Computed properties of Hf3Cu2Ag (Cmm2)

Hf3Cu2Ag was modelled from HfCu (P4/nmm; itself a constructed crystal) by replacing 33.3% of the Cu by Ag in an ordered pattern.

Our DFT code relaxed the cell in r2SCAN, with our DFT code's soft PAW datasets, plane waves to 500 eV, Gaussian smearing of 0.1 eV. A copy was also relaxed with PBEsol (our DFT code) and the machine-learned potential PET-MAD-S 1.6.

Computing times, on virtual CPUs of a shared AMD EPYC server
Method | k-points | One run
r2SCAN (our DFT code) | 7×5×7 | 3.8 min on 1 CPU
PBEsol (our DFT code) | 7×5×7 | 3.1 min on 1 CPU
v2-sregTM (VASP) | 7×5×7 | not given
r2SCAN+rVV10+SOC (our DFT code) | 7×5×7 | 2.7 min on 6 CPUs
PET-MAD-S 1.6 | n/a | under 1 s on 1 CPU
One run is the wall time to compute the 12-atom cell from scratch, at fixed geometry with those k-points, plus any analysis of its bands, orbitals and charges, which differs between methods.

The density of states is a broadened average over interpolated bands, and can be 20% or more from the value at the Fermi level itself. The k-mesh alone can make changes of about 3% in the density of states, so its trend here is hardly resolved.

Property | r2SCAN | PBEsol | PET-MAD-S 1.6
Formation energy (eV/atom) | −0.116 | −0.135 | −0.114
Volume per atom (Å³) | 17.60 | 17.19 | 17.62
Bulk modulus (GPa) | n/a | 137 | 121
Density of states within 0.4 eV of E_F (states/eV per atom) | 0.50 | 0.52 | n/a
Shear modulus (GPa) | n/a | 60 | 50
Debye temperature from elasticity (K) | n/a | 283 | 260

It has no band gap in r2SCAN, and the states at the Fermi level are mainly Hf d.

At 0 K, r2SCAN finds no imaginary vibration at the zone centre. Its r2SCAN energy of mixing from HfCu and HfAg in the P4/nmm structure is +21 meV/atom.

Orthorhombic, Cmm2 (No. 35), with a = 4.692 Å, b = 14.067 Å, c = 6.399 Å
Ag 4e (0, 0.3315, 0.598)
Cu 2a (0, 0, 0.602), 4e (0, 0.1618, 0.389), 2b (0, 1/2, 0.395)
Hf 4e (0, 0.3326, 0.154), 2a (0, 0, 0.162), 4e (0, 0.1630, 0.853), 2b (0, 1/2, 0.852)